Hexagonal Sc10Ga3As3 from first principles

The starting structure is a guess, made by putting other elements into another crystal's structure, and relaxing or resizing it with learned potentials.

Structure relaxed by r2SCAN in our DFT code. Also run on that structure: r2SCAN-L (VASP). Relaxed separately: PBEsol (our DFT code) and the machine-learned potential PET-OMAD-S.

Computing times, on virtual CPUs of a shared AMD EPYC server
Method | k-points | One run
r2SCAN (our DFT code) | 4×4×5 | 72 s on 1 CPU
r2SCAN (VASP) | 4×4×5 | not given
PBEsol (our DFT code) | 4×4×5 | 41 s on 1 CPU
LAK (VASP) | 4×4×5 | not given
r2SCAN-L (VASP) | 4×4×5 | not given
HSE06 (our DFT code) | 4×4×5 | 75 s on 6 CPUs
HISS (our DFT code) | 4×4×5 | 77 s on 6 CPUs
PET-OMAD-S | n/a | under 1 s on 1 CPU
One run is the wall time to compute the 16-atom cell from scratch, at fixed geometry with those k-points, plus any analysis of its bands, orbitals and charges, which differs between methods.

r2SCAN-L is an orbital-free form of r2SCAN, which takes the density's Laplacian in place of the kinetic energy density. The density of states is a broadened average over interpolated bands, and can be 20% or more from the value at the Fermi level itself. A review of the runs doubts the density of states, as the average over energy may be far from the value at the Fermi level itself, and can even change the other way.

Formation energy (eV/atom): r2SCAN gives −0.968, PBEsol gives −0.893, PET-OMAD-S gives −0.898
Bulk modulus (GPa): PBEsol gives 88, PET-OMAD-S gives 80
Density of states within 0.4 eV of E_F (states/eV per atom): r2SCAN gives 0.63, PBEsol gives 0.76, r2SCAN-L gives 0.69
Shear modulus (GPa): PBEsol gives 66, PET-OMAD-S gives 60

The hybrid HISS in our DFT code disagrees on the density of states within 0.4 eV of E_F, giving 0.40 states/eV per atom.

At 0 K, PBEsol finds no imaginary vibration at the zone centre.

Hexagonal, P-62m (No. 189), with a = 7.933 Å, c = 5.907 Å
Sc 3f (0, 0.7601, 0), 3g (0, 0.2407, 1/2), 4h (1/3, 2/3, 0.246)
Ga 3f (0, 0.3938, 0)
As 3g (0, 0.6075, 1/2)